Relaxed structures from a DFT study of O on C's site next to P on C's site in SiC (P63mc)

They can include metastable forms and reference structures, such as a clean host or a free molecule. Learned potentials proposed many of the starting structures, and made any amorphous part.

A periodic cell (C78OPSi80, charge +3), relaxed in HSE06:
160
Lattice="-6.1457 10.6446 0 7.6821 -2.6612 -10.0564 -12.2914 -5.3223 0" pbc="T T T"
Si 1.54 -2.65 -10.05
Si 1.559 2.655 -10.051
Si 3.066 5.316 -10.05
Si -0.014 -5.296 -10.017
Si -1.535 -2.661 -10.048
Si -6.188 -0.043 -10.022
Si -3.056 -0.026 -10.016
Si 0.013 -0.003 -10.05
Si -4.837 2.528 -9.975
Si -7.739 2.644 -10.021
Si -1.418 2.627 -10.019
Si 0.023 5.334 -10.046
Si -3.043 5.439 -10.02
C -6.145 -5.322 -8.164
C -3.065 -5.318 -8.179
C -7.692 -2.659 -8.18
C -4.603 -2.655 -8.179
C -1.535 -2.66 -8.166
C 1.535 -2.664 -8.172
C 4.607 -2.669 -8.18
C -9.222 -0.002 -8.168
C -6.153 -0.008 -8.153
C -3.07 -0.004 -8.154
C -0.004 0.001 -8.172
C 3.064 0.001 -8.181
C -10.756 2.654 -8.18
C -7.693 2.659 -8.153
C -4.606 2.663 -8.18
C -1.551 2.675 -8.186
C 1.535 2.662 -8.172
C -6.149 5.328 -8.154
C -3.069 5.302 -8.186
C 0.003 5.324 -8.171
Si -4.589 -6.221 -7.579
Si -6.148 -3.524 -7.579
Si 4.589 -0.895 -7.574
Si -3.072 -3.547 -7.545
Si -0.002 -3.54 -7.53
Si -7.696 -0.894 -7.532
Si -4.611 -0.893 -7.531
Si -1.532 -0.892 -7.53
Si 1.534 -0.886 -7.542
Si -9.231 1.766 -7.532
Si -6.177 1.756 -7.519
Si -3.068 1.761 -7.536
Si 0.01 1.769 -7.539
Si 3.071 1.771 -7.545
Si -7.689 4.438 -7.531
Si -4.62 4.446 -7.538
Si -1.522 4.444 -7.533
Si 1.538 4.434 -7.536
Si -3.075 7.106 -7.542
Si 0.001 7.099 -7.543
C -7.705 -6.222 -5.679
C -9.223 -3.548 -5.651
C -6.144 -3.512 -5.687
C 1.532 -0.887 -5.652
C -12.292 1.773 -5.652
C -3.074 1.78 -5.659
C -0.006 1.777 -5.655
C -10.724 4.421 -5.687
C -4.607 4.431 -5.661
C -1.536 4.436 -5.655
C -3.075 7.089 -5.657
C -3.07 -3.545 -5.648
C -10.757 -0.887 -5.649
C -7.686 -0.887 -5.646
C -4.608 -0.884 -5.641
C -1.538 -0.886 -5.647
C -9.22 1.772 -5.645
C -6.146 1.774 -5.644
C -7.679 4.437 -5.641
C -6.144 7.098 -5.646
Si -6.136 -5.316 -5.306
Si -7.696 -2.656 -5.039
Si -4.597 -2.654 -5.044
Si -1.528 -2.656 -5.03
Si -9.222 -0.002 -5.029
Si -6.149 -0.004 -5.025
Si -3.069 0.007 -5.032
Si -0.004 0.002 -5.032
Si 3.059 0.005 -5.039
Si -10.756 2.649 -5.038
Si -7.686 2.661 -5.025
Si -4.608 2.661 -5.027
Si -1.537 2.665 -5.029
Si 1.531 2.664 -5.03
Si -9.207 5.331 -5.044
Si -6.137 5.325 -5.032
Si -3.073 5.316 -5.031
Si 0.002 5.32 -5.028
Si -4.608 7.985 -5.03
Si -1.538 7.97 -5.04
C -9.274 -5.328 -3.142
C -10.76 -2.66 -3.142
C -7.705 -2.622 -3.139
C -4.577 -2.611 -3.122
C -12.29 -0.003 -3.141
C -9.214 0.002 -3.146
C -6.147 -0.002 -3.139
C -3.068 0.024 -3.148
C -0.02 0.001 -3.147
C -13.859 2.614 -3.143
C -10.73 2.622 -3.139
C -7.681 2.662 -3.139
C -4.613 2.656 -3.146
C -1.538 2.666 -3.147
P -12.286 5.324 -3.124
C -9.158 5.325 -3.121
C -6.12 5.318 -3.149
C -3.081 5.302 -3.149
C -7.672 7.988 -3.141
C -4.606 7.981 -3.144
Si -10.802 -4.432 -2.517
Si -12.297 -1.776 -2.515
Si -6.153 -1.761 -2.509
Si -9.24 -1.745 -2.514
Si -3.031 -1.723 -2.523
Si -13.848 0.842 -2.517
Si -10.738 0.853 -2.513
Si -7.682 0.886 -2.514
Si -4.611 0.89 -2.516
Si -1.538 0.901 -2.517
Si -15.376 3.539 -2.503
Si -9.208 3.534 -2.508
Si -6.139 3.546 -2.516
Si -3.077 3.537 -2.516
Si -7.615 6.218 -2.521
Si -4.596 6.206 -2.517
Si -10.519 6.345 -2.485
Si -6.136 8.876 -2.517
Si -7.905 -4.316 -2.441
Si -12.298 3.293 -2.441
O -10.583 6.308 -0.659
C -10.763 -4.431 -0.624
C -12.29 -1.774 -0.624
C -9.215 -1.771 -0.622
C -6.136 -1.805 -0.619
C -13.83 0.875 -0.625
C -10.749 0.887 -0.622
C -7.684 0.885 -0.623
C -4.61 0.883 -0.626
C -1.535 0.89 -0.626
C -15.364 3.547 -0.611
C -12.29 3.507 -0.583
C -6.148 3.55 -0.626
C -3.075 3.543 -0.625
C -9.239 3.57 -0.618
C -13.861 6.229 -0.583
C -7.669 6.22 -0.627
C -4.607 6.211 -0.627
C -9.202 8.872 -0.63
C -6.139 8.872 -0.627
Si -10.757 -2.655 -0.003
Si -12.287 -0.005 -0.003
Si -3.067 0.019 -0.002
Si -0.007 -0.002 -0.003
Si -4.612 2.661 -0.006
Si -1.537 2.664 -0.003
Si -3.081 5.313 -0.003

A periodic cell (C78OPSi80, charge +1), relaxed in HSE06:
160
Lattice="-6.1457 10.6446 0 7.6821 -2.6612 -10.0564 -12.2914 -5.3223 0" pbc="T T T"
Si -6.135 -5.309 -10.053
Si -4.598 -2.632 -10.05
Si 3.068 5.324 -10.054
Si -6.15 -0.006 -10.044
Si -4.613 2.643 -10.047
O -2.577 -0.27 -8.578
C -6.124 -5.282 -8.169
C -3.084 -5.287 -8.176
C -1.494 -2.71 -8.189
C 1.552 -2.678 -8.176
C 4.613 -2.652 -8.17
C -7.67 -2.649 -8.171
C -4.57 -2.525 -8.156
C 0.105 -0.053 -8.191
C -9.257 0.004 -8.17
C -6.242 0.029 -8.172
C 3.106 0 -8.172
P -1.69 2.499 -8.157
C -10.773 2.677 -8.175
C -7.75 2.69 -8.178
C -4.715 2.683 -8.168
C 1.568 2.657 -8.173
C -6.148 5.312 -8.173
C -3.101 5.343 -8.17
C -0.011 5.324 -8.169
Si -1.393 -0.968 -7.615
Si -6.249 1.802 -7.552
Si -4.608 -6.189 -7.547
Si 0.023 -3.576 -7.545
Si -6.114 -3.493 -7.54
Si -3.072 -3.506 -7.546
Si -7.727 -0.883 -7.54
Si 1.605 -0.925 -7.542
Si 4.637 -0.871 -7.542
Si 0.177 1.65 -7.469
Si -9.256 1.781 -7.546
Si 3.11 1.772 -7.54
Si -4.63 4.434 -7.527
Si 1.52 4.431 -7.532
Si -7.704 4.458 -7.548
Si -1.571 4.58 -7.471
Si -3.073 7.111 -7.538
Si -0.002 7.113 -7.543
Si -4.697 -0.709 -7.432
Si -3.531 1.496 -7.361
C -7.683 -6.21 -5.652
C -3.081 -3.535 -5.659
C -7.698 -0.889 -5.651
C -1.565 -0.865 -5.724
C 1.539 -0.893 -5.652
C -12.298 1.774 -5.654
C -9.23 1.774 -5.657
C -6.159 1.773 -5.659
C -10.758 4.44 -5.657
C -7.689 4.442 -5.658
C -6.147 7.101 -5.655
C -9.217 -3.549 -5.649
C -6.147 -3.547 -5.649
C -10.768 -0.892 -5.646
C -4.647 -0.895 -5.576
C -3.118 1.77 -5.56
C 0.017 1.761 -5.616
C -4.616 4.437 -5.64
C -1.548 4.452 -5.617
C -3.074 7.098 -5.644
Si -1.545 -2.651 -5.056
Si -9.217 -5.324 -5.026
Si -6.149 -5.325 -5.035
Si -10.743 -2.659 -5.007
Si -7.681 -2.661 -5.027
Si -4.621 -2.666 -5.016
Si -12.293 0.006 -5.018
Si -9.225 -0.002 -5.036
Si -6.175 0.004 -5.004
Si -3.096 -0.012 -4.991
Si -0.004 -0.013 -5.027
Si -13.827 2.665 -5.023
Si -10.763 2.664 -5.044
Si -7.689 2.663 -5.048
Si -4.642 2.673 -4.988
Si -1.546 2.659 -5.024
Si -9.223 5.334 -5.047
Si -6.152 5.327 -5.034
Si -3.089 5.331 -5.005
Si -4.61 7.982 -5.022
C -9.211 -0.011 -3.157
C -10.754 2.649 -3.161
C -7.665 2.652 -3.173
C -9.22 5.33 -3.16
C -6.141 5.323 -3.152
C -7.682 7.997 -3.166
C -9.222 -5.325 -3.143
C -10.754 -2.66 -3.133
C -7.678 -2.67 -3.144
C -4.61 -2.664 -3.139
C -12.297 -0.003 -3.147
C -6.151 0 -3.129
C -3.067 -0.012 -3.12
C -0.008 -0.008 -3.147
C -13.823 2.663 -3.131
C -4.617 2.663 -3.119
C -1.534 2.66 -3.14
C -12.298 5.307 -3.146
C -3.076 5.324 -3.129
C -4.61 7.983 -3.139
Si -10.749 0.861 -2.551
Si -9.197 3.533 -2.596
Si -7.667 6.222 -2.555
Si -10.759 -4.437 -2.517
Si -7.685 -4.444 -2.514
Si -12.29 -1.77 -2.506
Si -9.21 -1.784 -2.516
Si -6.146 -1.779 -2.512
Si -3.073 -1.782 -2.508
Si -13.826 0.888 -2.508
Si -7.682 0.883 -2.521
Si -4.61 0.883 -2.506
Si -1.535 0.887 -2.506
Si -15.365 3.549 -2.51
Si -12.278 3.536 -2.505
Si -3.07 3.548 -2.507
Si -6.144 3.552 -2.517
Si -10.776 6.212 -2.544
Si -4.609 6.211 -2.508
Si -6.146 8.869 -2.513
C -10.732 0.84 -0.681
C -9.161 3.519 -0.734
C -10.781 6.211 -0.66
C -7.664 6.218 -0.659
C -10.764 -4.431 -0.628
C -12.286 -1.754 -0.612
C -9.204 -1.796 -0.631
C -6.143 -1.784 -0.623
C -13.823 0.893 -0.62
C -7.67 0.878 -0.63
C -4.603 0.884 -0.619
C -1.535 0.896 -0.618
C -12.236 3.509 -0.569
C -15.361 3.551 -0.62
C -6.123 3.55 -0.63
C -3.062 3.553 -0.62
C -13.826 6.189 -0.624
C -4.607 6.211 -0.618
C -9.218 8.866 -0.617
C -6.151 8.871 -0.621
Si -9.223 5.302 -0.257
Si -10.643 2.591 -0.148
Si -10.756 -2.654 -0.004
Si -7.675 -2.679 -0.001
Si -15.358 0.004 0
Si -9.197 -0.031 -0.022
Si -6.135 -0.01 -0.004
Si -3.068 0.002 0.001
Si -0.005 0.005 -0.002
Si -7.637 2.65 -0.03
Si -4.589 2.66 -0.002
Si -15.38 5.326 -0.005
Si -6.137 5.317 -0.008
Si -10.755 7.982 -0.005
Si -7.687 7.984 -0.004

A periodic cell (C78OPSi80, charge +3), relaxed in DD-r2SCAN (15.1% exact exchange):
160
Lattice="-6.1389 10.6329 0 7.6736 -2.6582 -10.0476 -12.2778 -5.3164 0" pbc="T T T"
Si -0.012 -5.29 -10.008
Si -1.532 -2.657 -10.038
Si 1.539 -2.646 -10.041
Si -6.183 -0.045 -10.012
Si -3.053 -0.024 -10.007
Si 0.013 -0.002 -10.041
Si -4.842 2.52 -9.961
Si -7.733 2.641 -10.012
Si -1.416 2.627 -10.011
Si 1.558 2.653 -10.042
Si 0.023 5.329 -10.037
Si 3.062 5.31 -10.041
Si -3.037 5.432 -10.012
C -6.138 -5.315 -8.159
C -3.061 -5.312 -8.172
C -7.682 -2.656 -8.172
C -4.597 -2.652 -8.172
C -1.533 -2.657 -8.159
C 1.534 -2.66 -8.165
C 4.603 -2.665 -8.173
C -9.211 -0.001 -8.16
C -0.004 0.002 -8.165
C 3.061 0.001 -8.173
C -10.744 2.652 -8.172
C -4.601 2.66 -8.173
C -1.549 2.673 -8.18
C 1.534 2.659 -8.164
C -3.065 5.297 -8.181
C 0.003 5.319 -8.164
C -6.147 -0.008 -8.146
C -3.066 -0.003 -8.148
C -7.685 2.656 -8.146
C -6.141 5.322 -8.148
Si -4.584 -6.213 -7.572
Si -6.14 -3.52 -7.572
Si 4.585 -0.893 -7.567
Si -3.068 -3.542 -7.539
Si -0.002 -3.535 -7.523
Si -7.688 -0.893 -7.525
Si -4.605 -0.892 -7.525
Si -1.529 -0.891 -7.524
Si 1.533 -0.885 -7.535
Si -9.221 1.765 -7.525
Si -6.171 1.754 -7.51
Si -3.064 1.759 -7.531
Si 0.011 1.768 -7.532
Si 3.068 1.77 -7.537
Si -7.68 4.434 -7.525
Si -4.614 4.442 -7.532
Si -1.52 4.44 -7.527
Si 1.536 4.43 -7.529
Si -3.071 7.099 -7.535
Si 0.001 7.092 -7.536
C -7.695 -6.214 -5.674
C -6.137 -3.509 -5.682
C -3.07 1.779 -5.655
C -0.006 1.776 -5.651
C -10.712 4.417 -5.681
C -4.602 4.427 -5.656
C -1.534 4.432 -5.65
C -3.071 7.082 -5.652
C -9.212 -3.544 -5.646
C -3.066 -3.541 -5.643
C -10.744 -0.885 -5.644
C -7.677 -0.885 -5.64
C -4.603 -0.883 -5.637
C -1.535 -0.884 -5.643
C 1.531 -0.886 -5.647
C -12.278 1.772 -5.646
C -9.21 1.771 -5.64
C -6.139 1.773 -5.638
C -7.67 4.433 -5.637
C -6.137 7.091 -5.641
Si -6.129 -5.31 -5.297
Si -7.687 -2.652 -5.034
Si -4.591 -2.65 -5.04
Si -1.526 -2.652 -5.025
Si -9.211 -0.001 -5.024
Si -6.142 -0.004 -5.02
Si -3.065 0.008 -5.027
Si -0.004 0.003 -5.027
Si 3.056 0.006 -5.034
Si -10.743 2.647 -5.033
Si -7.677 2.659 -5.02
Si -4.602 2.659 -5.023
Si -1.535 2.662 -5.024
Si 1.53 2.662 -5.025
Si -9.195 5.326 -5.04
Si -6.13 5.319 -5.027
Si -3.069 5.311 -5.027
Si 0.002 5.314 -5.024
Si -4.603 7.977 -5.025
Si -1.535 7.962 -5.035
C -9.262 -5.32 -3.138
C -10.748 -2.656 -3.139
C -7.696 -2.619 -3.135
C -4.571 -2.608 -3.121
C -12.276 -0.003 -3.139
C -9.204 0.003 -3.142
C -6.139 -0.001 -3.136
C -3.064 0.024 -3.145
C -0.018 0.002 -3.144
C -13.842 2.612 -3.14
C -10.719 2.62 -3.135
C -7.672 2.66 -3.136
C -4.607 2.654 -3.144
C -1.536 2.663 -3.144
P -12.27 5.321 -3.119
C -9.147 5.321 -3.119
C -6.113 5.313 -3.146
C -3.076 5.297 -3.147
C -7.662 7.98 -3.138
C -4.6 7.973 -3.141
Si -10.789 -4.427 -2.514
Si -12.282 -1.773 -2.513
Si -6.145 -1.759 -2.507
Si -9.229 -1.743 -2.511
Si -3.027 -1.72 -2.52
Si -13.832 0.842 -2.515
Si -10.726 0.854 -2.51
Si -7.673 0.886 -2.511
Si -4.605 0.89 -2.514
Si -1.536 0.901 -2.515
Si -15.359 3.536 -2.501
Si -9.198 3.532 -2.506
Si -6.131 3.543 -2.514
Si -3.073 3.534 -2.514
Si -7.606 6.212 -2.519
Si -4.59 6.2 -2.515
Si -10.505 6.339 -2.483
Si -6.128 8.867 -2.514
Si -7.893 -4.312 -2.439
Si -12.284 3.293 -2.439
O -10.557 6.31 -0.664
C -10.752 -4.426 -0.623
C -12.276 -1.771 -0.623
C -9.203 -1.768 -0.621
C -6.127 -1.804 -0.618
C -13.814 0.874 -0.624
C -10.737 0.888 -0.621
C -7.675 0.885 -0.622
C -4.604 0.883 -0.625
C -1.533 0.89 -0.625
C -15.348 3.543 -0.61
C -12.278 3.504 -0.582
C -6.141 3.547 -0.625
C -3.071 3.54 -0.624
C -9.229 3.569 -0.618
C -13.846 6.221 -0.582
C -7.659 6.214 -0.626
C -4.601 6.204 -0.626
C -9.191 8.865 -0.628
C -6.132 8.863 -0.626
Si -10.744 -2.651 -0.003
Si -12.273 -0.004 -0.003
Si -3.063 0.021 -0.002
Si -0.007 -0.001 -0.003
Si -4.606 2.659 -0.006
Si -1.534 2.662 -0.004
Si -3.078 5.307 -0.003

A periodic cell (C78OPSi80, charge +1), relaxed in DD-r2SCAN (15.1% exact exchange):
160
Lattice="-6.1389 10.6329 0 7.6736 -2.6582 -10.0476 -12.2778 -5.3164 0" pbc="T T T"
Si -6.127 -5.305 -10.043
Si -7.666 -2.656 -10.046
Si 4.611 -2.658 -10.046
Si -4.591 -2.63 -10.041
Si -6.141 -0.008 -10.033
Si -4.607 2.638 -10.037
Si 3.066 5.316 -10.045
O -2.565 -0.275 -8.576
C -6.116 -5.279 -8.162
C -3.079 -5.283 -8.168
C -1.49 -2.708 -8.181
C 1.552 -2.677 -8.168
C 4.61 -2.651 -8.162
C -7.66 -2.648 -8.164
C 0.107 -0.056 -8.183
C -9.245 0.002 -8.162
C -6.235 0.028 -8.163
C 3.104 -0.002 -8.164
P -1.684 2.495 -8.15
C -10.76 2.672 -8.167
C -7.74 2.685 -8.171
C -4.709 2.678 -8.159
C 1.567 2.651 -8.165
C -6.14 5.304 -8.165
C -3.096 5.335 -8.162
C -0.009 5.316 -8.161
C -4.563 -2.524 -8.148
Si -1.39 -0.969 -7.61
Si -4.602 -6.184 -7.54
Si 0.024 -3.574 -7.537
Si -6.107 -3.491 -7.532
Si -3.066 -3.504 -7.539
Si -7.717 -0.883 -7.532
Si 1.604 -0.926 -7.535
Si 4.633 -0.872 -7.534
Si 0.177 1.646 -7.462
Si -9.244 1.777 -7.538
Si -6.242 1.798 -7.544
Si 3.109 1.768 -7.532
Si -4.624 4.427 -7.519
Si 1.52 4.424 -7.524
Si -7.694 4.451 -7.54
Si -1.567 4.572 -7.464
Si -3.069 7.101 -7.531
Si -0.001 7.103 -7.535
Si -4.691 -0.707 -7.423
Si -3.523 1.498 -7.354
C -3.077 -3.532 -5.653
C -1.562 -0.867 -5.719
C -9.219 1.77 -5.652
C -6.153 1.77 -5.652
C -10.745 4.433 -5.652
C -7.679 4.436 -5.652
C -7.672 -6.205 -5.646
C -9.205 -3.548 -5.643
C -6.138 -3.544 -5.644
C -10.755 -0.893 -5.64
C -7.688 -0.889 -5.645
C -4.642 -0.895 -5.57
C 1.539 -0.894 -5.647
C -12.283 1.77 -5.649
C -3.114 1.767 -5.555
C 0.018 1.757 -5.611
C -4.61 4.43 -5.634
C -1.545 4.445 -5.612
C -6.139 7.091 -5.65
C -3.069 7.088 -5.639
Si -1.542 -2.651 -5.05
Si -9.205 -5.32 -5.02
Si -6.141 -5.321 -5.03
Si -10.73 -2.658 -5.002
Si -7.671 -2.66 -5.022
Si -4.615 -2.664 -5.01
Si -12.278 0.004 -5.013
Si -9.214 -0.004 -5.03
Si -6.168 0.002 -4.998
Si -3.092 -0.013 -4.987
Si -0.003 -0.015 -5.022
Si -13.81 2.66 -5.018
Si -10.749 2.659 -5.038
Si -7.68 2.658 -5.042
Si -4.636 2.669 -4.982
Si -1.543 2.654 -5.018
Si -9.212 5.327 -5.043
Si -6.144 5.319 -5.028
Si -3.084 5.323 -5
Si -4.603 7.971 -5.017
C -9.2 -0.013 -3.154
C -10.74 2.645 -3.158
C -7.656 2.648 -3.169
C -9.208 5.322 -3.158
C -7.672 7.986 -3.163
C -9.211 -5.321 -3.14
C -10.74 -2.659 -3.13
C -7.668 -2.669 -3.141
C -4.603 -2.663 -3.136
C -12.282 -0.004 -3.144
C -6.143 -0.002 -3.125
C -3.063 -0.014 -3.117
C -0.006 -0.01 -3.144
C -13.806 2.658 -3.128
C -4.61 2.659 -3.116
C -1.531 2.656 -3.136
C -12.283 5.3 -3.142
C -6.134 5.315 -3.149
C -3.071 5.317 -3.126
C -4.603 7.972 -3.136
Si -9.185 3.527 -2.593
Si -7.658 6.213 -2.552
Si -10.746 -4.434 -2.514
Si -7.675 -4.441 -2.511
Si -12.275 -1.77 -2.503
Si -9.199 -1.784 -2.514
Si -6.138 -1.779 -2.509
Si -3.068 -1.782 -2.505
Si -13.81 0.886 -2.505
Si -10.736 0.858 -2.547
Si -7.672 0.88 -2.518
Si -4.604 0.881 -2.502
Si -1.532 0.884 -2.503
Si -15.346 3.543 -2.506
Si -12.263 3.53 -2.503
Si -6.136 3.546 -2.514
Si -3.066 3.543 -2.503
Si -10.762 6.204 -2.541
Si -4.603 6.203 -2.505
Si -6.138 8.858 -2.511
C -10.718 0.838 -0.681
C -9.15 3.514 -0.733
C -10.767 6.202 -0.659
C -7.655 6.208 -0.657
C -10.751 -4.428 -0.627
C -12.271 -1.754 -0.611
C -9.193 -1.795 -0.63
C -6.134 -1.784 -0.621
C -13.807 0.89 -0.618
C -7.66 0.875 -0.629
C -4.596 0.881 -0.617
C -1.532 0.893 -0.617
C -15.343 3.545 -0.619
C -12.22 3.503 -0.567
C -6.115 3.544 -0.629
C -3.057 3.547 -0.619
C -13.809 6.18 -0.623
C -4.601 6.203 -0.617
C -9.207 8.854 -0.616
C -6.143 8.859 -0.62
Si -9.211 5.294 -0.255
Si -10.628 2.586 -0.146
Si -10.743 -2.653 -0.003
Si -7.665 -2.678 0
Si -9.185 -0.033 -0.021
Si -6.126 -0.012 -0.003
Si -0.004 0.003 -0.001
Si -7.626 2.645 -0.03
Si -4.583 2.655 -0.001
Si -15.361 5.318 -0.004
Si -6.128 5.309 -0.007
Si -10.741 7.971 -0.004
Si -7.678 7.973 -0.003

A periodic cell (C78OPSi80, charge +3), relaxed in r2SCAN:
160
Lattice="-6.1558 10.6621 0 7.6947 -2.6655 -10.0771 -12.3115 -5.3311 0" pbc="T T T"
Si -1.536 -2.664 -10.068
Si 1.543 -2.652 -10.07
Si 0.014 -0.003 -10.07
Si 1.563 2.66 -10.071
Si 0.023 5.343 -10.066
Si 3.071 5.324 -10.07
Si -0.013 -5.305 -10.037
Si -6.199 -0.043 -10.042
Si -3.061 -0.024 -10.037
Si -4.847 2.532 -9.994
Si -7.753 2.648 -10.042
Si -1.418 2.631 -10.038
Si -3.047 5.451 -10.04
C -6.155 -5.329 -8.184
C -3.07 -5.326 -8.196
C -7.704 -2.663 -8.197
C -4.61 -2.659 -8.196
C -1.537 -2.664 -8.183
C 1.538 -2.667 -8.189
C 4.616 -2.672 -8.197
C -9.237 -0.001 -8.184
C -6.164 -0.008 -8.17
C -3.075 -0.004 -8.172
C -0.003 0.002 -8.188
C 3.07 0.002 -8.197
C -10.773 2.659 -8.196
C -7.706 2.664 -8.17
C -4.614 2.668 -8.197
C -1.553 2.68 -8.203
C 1.538 2.667 -8.188
C -6.158 5.337 -8.172
C -3.074 5.313 -8.204
C 0.004 5.334 -8.188
Si -4.597 -6.23 -7.594
Si -3.076 -3.552 -7.561
Si -6.157 -3.53 -7.594
Si 1.538 -0.887 -7.557
Si 4.598 -0.895 -7.589
Si -3.073 1.764 -7.553
Si 0.011 1.772 -7.554
Si 3.076 1.775 -7.559
Si 1.541 4.442 -7.551
Si -4.627 4.454 -7.554
Si -3.079 7.119 -7.557
Si 0.001 7.111 -7.558
Si -0.002 -3.545 -7.545
Si -7.709 -0.896 -7.547
Si -4.618 -0.894 -7.547
Si -1.534 -0.893 -7.546
Si -9.246 1.77 -7.547
Si -6.188 1.759 -7.533
Si -7.701 4.446 -7.547
Si -1.524 4.452 -7.549
C -7.716 -6.231 -5.691
C -9.237 -3.553 -5.663
C -3.074 -3.55 -5.66
C -6.154 -3.519 -5.699
C -10.774 -0.888 -5.661
C -7.699 -0.888 -5.657
C -4.615 -0.885 -5.654
C -1.539 -0.887 -5.659
C 1.535 -0.888 -5.664
C -12.311 1.777 -5.663
C -9.235 1.776 -5.657
C -6.156 1.778 -5.655
C -3.079 1.783 -5.671
C -0.006 1.781 -5.667
C -10.742 4.429 -5.699
C -7.691 4.445 -5.654
C -4.614 4.439 -5.673
C -1.538 4.444 -5.667
C -6.153 7.111 -5.658
C -3.079 7.102 -5.668
Si -6.146 -5.324 -5.311
Si -4.604 -2.657 -5.056
Si -9.221 5.34 -5.056
Si -7.708 -2.66 -5.048
Si -1.53 -2.66 -5.04
Si -9.237 -0.001 -5.038
Si -6.158 -0.004 -5.035
Si -3.073 0.008 -5.042
Si -0.004 0.002 -5.041
Si 3.065 0.006 -5.048
Si -10.773 2.654 -5.048
Si -7.698 2.667 -5.035
Si -4.615 2.666 -5.037
Si -1.539 2.67 -5.039
Si 1.534 2.669 -5.04
Si -6.147 5.334 -5.042
Si -3.077 5.325 -5.042
Si 0.002 5.329 -5.038
Si -4.615 7.999 -5.039
Si -1.539 7.983 -5.049
C -9.229 0.002 -3.152
C -3.073 0.024 -3.154
C -0.018 0.002 -3.153
C -4.62 2.661 -3.153
C -1.54 2.67 -3.154
C -6.13 5.328 -3.155
C -3.085 5.312 -3.156
C -4.613 7.995 -3.15
C -9.287 -5.335 -3.148
C -10.778 -2.663 -3.148
C -7.717 -2.626 -3.145
C -4.584 -2.615 -3.131
C -12.31 -0.003 -3.148
C -6.156 -0.001 -3.146
C -13.881 2.619 -3.15
C -10.748 2.627 -3.145
C -7.693 2.667 -3.146
P -12.305 5.334 -3.129
C -9.172 5.335 -3.13
C -7.683 8.002 -3.147
Si -10.818 -4.439 -2.522
Si -12.316 -1.778 -2.52
Si -6.162 -1.764 -2.514
Si -9.254 -1.748 -2.518
Si -3.036 -1.726 -2.527
Si -13.869 0.845 -2.522
Si -10.756 0.856 -2.518
Si -7.694 0.889 -2.519
Si -4.618 0.893 -2.521
Si -1.54 0.903 -2.523
Si -15.401 3.546 -2.508
Si -9.223 3.541 -2.513
Si -3.082 3.544 -2.521
Si -6.148 3.553 -2.521
Si -7.628 6.229 -2.526
Si -4.603 6.217 -2.522
Si -10.536 6.356 -2.496
Si -6.145 8.891 -2.522
Si -7.914 -4.324 -2.446
Si -12.318 3.303 -2.446
O -10.594 6.322 -0.664
C -10.781 -4.438 -0.625
C -12.31 -1.776 -0.625
C -9.229 -1.773 -0.623
C -6.145 -1.807 -0.62
C -13.852 0.876 -0.626
C -10.766 0.89 -0.623
C -7.696 0.888 -0.624
C -4.617 0.886 -0.627
C -1.537 0.892 -0.627
C -12.312 3.513 -0.584
C -15.39 3.552 -0.612
C -9.253 3.577 -0.62
C -6.157 3.556 -0.627
C -3.079 3.55 -0.627
C -13.884 6.239 -0.584
C -7.68 6.23 -0.628
C -4.613 6.221 -0.628
C -9.217 8.889 -0.63
C -6.15 8.887 -0.628
Si -10.774 -2.659 -0.002
Si -12.307 -0.004 -0.002
Si -3.071 0.021 -0.001
Si -0.007 -0.002 -0.002
Si -4.618 2.666 -0.005
Si -1.539 2.669 -0.004
Si -3.086 5.322 -0.003
